Relaxed structures from a DFT study of these cases:
- Cu (Fm-3m)
- pseudomorphic Cu on Ir(100)

They can include metastable forms and reference structures, such as a clean host or a free molecule. Learned potentials proposed many of the starting structures, and made any amorphous part.

Whole layers (CuIr9), relaxed in r2SCAN+rVV10 with the first 2 atoms held:
10
Lattice="2.7111 0 0 0 2.7111 0 0 0 37.3" pbc="T T F"
Ir 0 0 2
Ir 1.355 1.355 3.917
Ir 0 0 5.827
Ir 1.355 1.355 7.758
Ir 0 0 9.668
Ir 1.355 1.355 11.577
Ir 0 0 13.505
Ir 1.355 1.355 15.435
Ir 0 0 17.296
Cu 1.355 1.355 19.016

Whole layers (CuIr9), relaxed in PBEsol with the first 2 atoms held:
10
Lattice="2.7085 0 0 0 2.7085 0 0 0 37.2649" pbc="T T F"
Ir 0 0 1.998
Ir 1.354 1.354 3.913
Ir 0 0 5.821
Ir 1.354 1.354 7.751
Ir 0 0 9.66
Ir 1.354 1.354 11.568
Ir 0 0 13.494
Ir 1.354 1.354 15.423
Ir 0 0 17.281
Cu 1.354 1.354 19.001

Whole layers (CuIr9), relaxed in rev-vdW-DF2 with the first 2 atoms held:
10
Lattice="2.7288 0 0 0 2.7288 0 0 0 37.5443" pbc="T T F"
Ir 0 0 2.013
Ir 1.364 1.364 3.943
Ir 0 0 5.865
Ir 1.364 1.364 7.808
Ir 0 0 9.731
Ir 1.364 1.364 11.653
Ir 0 0 13.593
Ir 1.364 1.364 15.535
Ir 0 0 17.407
Cu 1.364 1.364 19.157

Whole layers (CuIr9), relaxed in RPBE with the first 2 atoms held:
10
Lattice="2.7481 0 0 0 2.7481 0 0 0 37.8099" pbc="T T F"
Ir 0 0 2.027
Ir 1.374 1.374 3.97
Ir 0 0 5.904
Ir 1.374 1.374 7.861
Ir 0 0 9.796
Ir 1.374 1.374 11.73
Ir 0 0 13.684
Ir 1.374 1.374 15.64
Ir 0 0 17.521
Cu 1.374 1.374 19.3

Whole layers (Cu2Ir9), relaxed in r2SCAN+rVV10 with the first 2 atoms held:
11
Lattice="2.7111 0 0 0 2.7111 0 0 0 37.3" pbc="T T F"
Ir 0 0 2
Ir 1.355 1.355 3.917
Ir 2.71 2.71 5.829
Ir 1.354 1.354 7.76
Ir 2.709 2.709 9.67
Ir 1.352 1.352 11.58
Ir 2.707 2.707 13.506
Ir 1.351 1.351 15.438
Ir 2.706 2.706 17.29
Cu 1.349 1.349 19.11
Cu 2.705 2.705 20.632

Whole layers (Cu2Ir9), relaxed in PBEsol with the first 2 atoms held:
11
Lattice="2.7085 0 0 0 2.7085 0 0 0 37.2649" pbc="T T F"
Ir 0 0 1.998
Ir 1.354 1.354 3.913
Ir 0 0 5.822
Ir 1.354 1.354 7.75
Ir 2.708 2.708 9.659
Ir 1.354 1.354 11.568
Ir 2.708 2.708 13.491
Ir 1.354 1.354 15.42
Ir 2.708 2.708 17.27
Cu 1.354 1.354 19.088
Cu 2.708 2.708 20.615

Whole layers (Cu2Ir9), relaxed in rev-vdW-DF2 with the first 2 atoms held:
11
Lattice="2.7288 0 0 0 2.7288 0 0 0 37.5443" pbc="T T F"
Ir 0 0 2.013
Ir 1.364 1.364 3.943
Ir 0 0 5.865
Ir 1.365 1.365 7.808
Ir 0 0 9.73
Ir 1.365 1.365 11.653
Ir 0.001 0.001 13.59
Ir 1.365 1.365 15.533
Ir 0.001 0.001 17.397
Cu 1.365 1.365 19.241
Cu 0.001 0.001 20.81

Whole layers (Cu2Ir9), relaxed in RPBE with the first 2 atoms held:
11
Lattice="2.7481 0 0 0 2.7481 0 0 0 37.8099" pbc="T T F"
Ir 0 0 2.027
Ir 1.374 1.374 3.97
Ir 0.001 0.001 5.905
Ir 1.375 1.375 7.862
Ir 0.001 0.001 9.797
Ir 1.376 1.376 11.733
Ir 0.002 0.002 13.684
Ir 1.376 1.376 15.643
Ir 0.002 0.002 17.516
Cu 1.376 1.376 19.396
Cu 0.002 0.002 21.025

Whole layers (Cu3Ir9), relaxed in r2SCAN+rVV10 with the first 2 atoms held:
12
Lattice="2.7111 0 0 0 2.7111 0 0 0 37.3" pbc="T T F"
Ir 0 0 2
Ir 1.355 1.355 3.917
Ir 0.001 0.001 5.828
Ir 1.356 1.356 7.759
Ir 0.001 0.001 9.669
Ir 1.357 1.357 11.579
Ir 0.001 0.001 13.505
Ir 1.357 1.357 15.434
Ir 0.002 0.002 17.291
Cu 1.354 1.354 19.077
Cu 2.71 2.71 20.664
Cu 1.353 1.353 22.175

Whole layers (Cu3Ir9), relaxed in PBEsol with the first 2 atoms held:
12
Lattice="2.7085 0 0 0 2.7085 0 0 0 37.2649" pbc="T T F"
Ir 0 0 1.998
Ir 1.354 1.354 3.913
Ir 0 0 5.822
Ir 1.355 1.355 7.75
Ir 0.001 0.001 9.659
Ir 1.355 1.355 11.568
Ir 0.001 0.001 13.492
Ir 1.355 1.355 15.418
Ir 0.001 0.001 17.273
Cu 1.355 1.355 19.062
Cu 0.001 0.001 20.66
Cu 1.355 1.355 22.177

Whole layers (Cu3Ir9), relaxed in rev-vdW-DF2 with the first 2 atoms held:
12
Lattice="2.7288 0 0 0 2.7288 0 0 0 37.5443" pbc="T T F"
Ir 0 0 2.013
Ir 1.364 1.364 3.943
Ir 2.728 2.728 5.865
Ir 1.362 1.362 7.809
Ir 2.726 2.726 9.731
Ir 1.361 1.361 11.654
Ir 2.724 2.724 13.593
Ir 1.359 1.359 15.533
Ir 2.724 2.724 17.402
Cu 1.359 1.359 19.217
Cu 2.723 2.723 20.851
Cu 1.359 1.359 22.412

Whole layers (Cu3Ir9), relaxed in RPBE with the first 2 atoms held:
12
Lattice="2.7481 0 0 0 2.7481 0 0 0 37.8099" pbc="T T F"
Ir 0 0 2.027
Ir 1.374 1.374 3.97
Ir 2.747 2.747 5.905
Ir 1.373 1.373 7.862
Ir 2.746 2.746 9.797
Ir 1.371 1.371 11.733
Ir 2.745 2.745 13.684
Ir 1.371 1.371 15.64
Ir 2.745 2.745 17.517
Cu 1.371 1.371 19.371
Cu 2.744 2.744 21.076
Cu 1.37 1.37 22.695

Whole layers (CuIr9, net moment 1.1 μB), relaxed in r2SCAN+rVV10 with the first 2 atoms held:
10
Lattice="2.7111 0 0 0 2.7111 0 0 0 37.3" pbc="T T F"
Ir 0 0 2
Ir 1.355 1.355 3.917
Ir 0 0 5.83
Ir 1.355 1.355 7.758
Ir 0 0 9.668
Ir 1.355 1.355 11.588
Ir 0 0 13.519
Ir 1.355 1.355 15.374
Cu 0 0 17.208
Ir 1.355 1.355 18.973

Whole layers (CuIr9), relaxed in PBEsol with the first 2 atoms held:
10
Lattice="2.7085 0 0 0 2.7085 0 0 0 37.2649" pbc="T T F"
Ir 0 0 1.998
Ir 1.354 1.354 3.913
Ir 0 0 5.822
Ir 1.354 1.354 7.747
Ir 0 0 9.657
Ir 1.354 1.354 11.573
Ir 0 0 13.503
Ir 1.354 1.354 15.356
Cu 0 0 17.178
Ir 1.354 1.354 18.926

Whole layers (CuIr9), relaxed in rev-vdW-DF2 with the first 2 atoms held:
10
Lattice="2.7288 0 0 0 2.7288 0 0 0 37.5443" pbc="T T F"
Ir 0 0 2.013
Ir 1.364 1.364 3.943
Ir 0 0 5.866
Ir 1.364 1.364 7.805
Ir 0 0 9.729
Ir 1.364 1.364 11.659
Ir 0 0 13.604
Ir 1.364 1.364 15.47
Cu 0 0 17.317
Ir 1.364 1.364 19.095

Whole layers (CuIr9), relaxed in RPBE with the first 2 atoms held:
10
Lattice="2.7481 0 0 0 2.7481 0 0 0 37.8099" pbc="T T F"
Ir 0 0 2.027
Ir 1.374 1.374 3.97
Ir 0 0 5.907
Ir 1.374 1.374 7.86
Ir 0 0 9.797
Ir 1.374 1.374 11.741
Ir 0 0 13.701
Ir 1.374 1.374 15.576
Cu 0 0 17.466
Ir 1.374 1.374 19.281
